Relaxed structures: Fm-3m NiSi2(111) on Pm-3m HoRh(110)

5 cells of NiSi2(111) on 4 of HoRh(110), with [1-21] along [001]; the film is strained by +2.5% and +0.4% in the plane and −0.8% along its normal. The learned potential PET-MAD placed the film on the substrate, for up to three pairs of terminations. DFT then relaxed up to 6 Å on each side of the interface, with the rest of the substrate held and the rest of the film rigid, and the same atoms of each slab alone.

The interface (20 Ho, 20 Ni, 20 Rh and 40 Si atoms), relaxed in r2SCAN+rVV10:
100
Lattice="-6.7485 0 0 -3.3742 -9.5438 0 0 0 35.84" pbc="T T F"
Ho -6.747 -4.773 6.681
Ho -3.373 -4.773 6.681
Ho -6.747 -0.001 6.681
Ho -3.373 -0.001 6.681
Rh -8.433 -7.166 6.948
Rh -5.059 -7.166 6.948
Rh -5.059 -2.394 6.948
Rh -1.685 -2.394 6.948
Rh -8.435 -4.775 9.086
Rh -5.061 -4.775 9.086
Rh -5.061 -0.003 9.086
Rh -1.687 -0.003 9.086
Ho -6.746 -7.16 9.172
Ho -3.372 -7.16 9.172
Ho -6.746 -2.388 9.172
Ho -3.372 -2.388 9.172
Rh -8.436 -7.158 11.586
Rh -5.061 -7.158 11.586
Ho -6.749 -4.772 11.586
Ho -3.374 -4.772 11.586
Rh -5.061 -2.386 11.586
Rh -1.687 -2.386 11.586
Ho -3.374 0 11.586
Ho 0 0 11.586
Rh -8.443 -9.531 13.948
Ho -6.724 -7.161 13.931
Rh -1.706 -4.777 13.95
Ho -3.411 -7.137 13.955
Rh -5.055 -4.768 14.048
Ho -6.735 -2.36 13.957
Ho -3.379 -2.43 13.978
Rh -1.686 -0.008 13.993
Rh -8.45 -7.198 16.094
Rh -1.677 -2.309 16.23
Ho -6.853 -4.755 16.325
Ho -3.437 -0.036 16.34
Ho -3.387 -9.462 16.414
Rh -5.04 -2.412 16.353
Rh -5.076 -7.18 16.461
Ho -3.377 -4.843 16.544
Si -8.561 -6.934 18.383
Si -1.85 -3.074 18.432
Si -5.287 -8.681 18.526
Si -5.248 -1.298 18.471
Si -5.315 -5.088 18.616
Ni -4.084 -6.902 19.246
Ni -4.133 -3.158 19.212
Ni -0.782 -1.142 19.196
Ni -7.515 -8.876 19.271
Ni -7.516 -5.001 19.309
Si -9.735 -8.82 19.917
Si -2.976 -5.018 19.936
Si -6.389 -3.079 19.939
Si -3.001 -1.23 19.919
Si -6.396 -6.934 19.977
Si -7.517 -8.844 21.535
Si -4.133 -6.916 21.527
Si -4.138 -3.107 21.503
Si -0.768 -1.175 21.49
Si -7.517 -5.002 21.562
Ni -9.758 -8.824 22.285
Ni -6.371 -6.926 22.297
Ni -3.018 -5.003 22.293
Ni -6.373 -3.074 22.282
Ni -2.999 -1.208 22.278
Si -5.233 -8.836 23.037
Si -8.612 -6.917 23.031
Si -5.239 -5.001 23.037
Si -1.859 -3.098 23.034
Si -5.231 -1.185 23.035
Si -9.725 -8.816 24.614
Si -6.351 -6.907 24.614
Si -2.977 -4.998 24.614
Si -6.351 -3.09 24.614
Si -2.977 -1.181 24.614
Ni -5.213 -8.815 25.342
Ni -8.587 -6.907 25.342
Ni -5.213 -4.998 25.342
Ni -1.839 -3.089 25.342
Ni -5.213 -1.18 25.342
Si -7.451 -8.814 26.113
Si -4.077 -6.905 26.113
Si -7.451 -4.997 26.113
Si -4.077 -3.088 26.113
Si -0.702 -1.179 26.113
Si -5.225 -8.816 27.704
Si -8.599 -6.908 27.704
Si -5.225 -4.999 27.704
Si -1.851 -3.09 27.704
Si -5.225 -1.181 27.704
Ni -7.462 -8.817 28.397
Ni -4.087 -6.908 28.397
Ni -7.462 -4.999 28.397
Ni -4.087 -3.091 28.397
Ni -0.713 -1.182 28.397
Si -9.698 -8.814 29.139
Si -6.324 -6.905 29.139
Si -2.95 -4.997 29.139
Si -6.324 -3.088 29.139
Si -2.95 -1.179 29.139

The strained slab of Fm-3m NiSi2(111) alone (20 Ni and 40 Si atoms), relaxed in r2SCAN+rVV10:
60
Lattice="-6.7485 0 0 -3.3742 -9.5438 0 0 0 24" pbc="T T F"
Si -5.309 -8.845 6.71
Si -8.683 -6.936 6.71
Si -5.309 -5.027 6.71
Si -1.934 -3.119 6.71
Si -5.309 -1.21 6.71
Ni -7.551 -8.846 7.421
Ni -4.177 -6.938 7.421
Ni -7.551 -5.029 7.421
Ni -4.176 -3.12 7.421
Ni -0.802 -1.211 7.421
Si -9.787 -8.846 8.102
Si -6.413 -6.937 8.102
Si -3.039 -5.029 8.102
Si -6.413 -3.12 8.102
Si -3.039 -1.211 8.102
Si -7.539 -8.842 9.693
Si -4.165 -6.933 9.693
Si -7.539 -5.025 9.693
Si -4.165 -3.116 9.693
Si -0.791 -1.207 9.693
Ni -9.775 -8.841 10.458
Ni -6.401 -6.932 10.458
Ni -3.027 -5.023 10.458
Ni -6.401 -3.114 10.458
Ni -3.026 -1.206 10.458
Si -5.259 -8.841 11.218
Si -8.633 -6.932 11.218
Si -5.259 -5.023 11.218
Si -1.885 -3.115 11.218
Si -5.259 -1.206 11.218
Si -9.753 -8.835 12.792
Si -6.379 -6.927 12.792
Si -3.005 -5.018 12.792
Si -6.379 -3.109 12.792
Si -3.005 -1.2 12.792
Ni -5.241 -8.835 13.52
Ni -8.615 -6.926 13.52
Ni -5.241 -5.017 13.52
Ni -1.867 -3.109 13.52
Ni -5.241 -1.2 13.52
Si -7.479 -8.834 14.292
Si -4.105 -6.925 14.292
Si -7.479 -5.016 14.292
Si -4.105 -3.107 14.292
Si -0.731 -1.199 14.292
Si -5.253 -8.836 15.882
Si -8.627 -6.927 15.882
Si -5.253 -5.018 15.882
Si -1.879 -3.11 15.882
Si -5.253 -1.201 15.882
Ni -7.49 -8.836 16.575
Ni -4.116 -6.928 16.575
Ni -7.49 -5.019 16.575
Ni -4.115 -3.11 16.575
Ni -0.741 -1.201 16.575
Si -9.726 -8.834 17.317
Si -6.352 -6.925 17.317
Si -2.978 -5.016 17.317
Si -6.352 -3.108 17.317
Si -2.978 -1.199 17.317
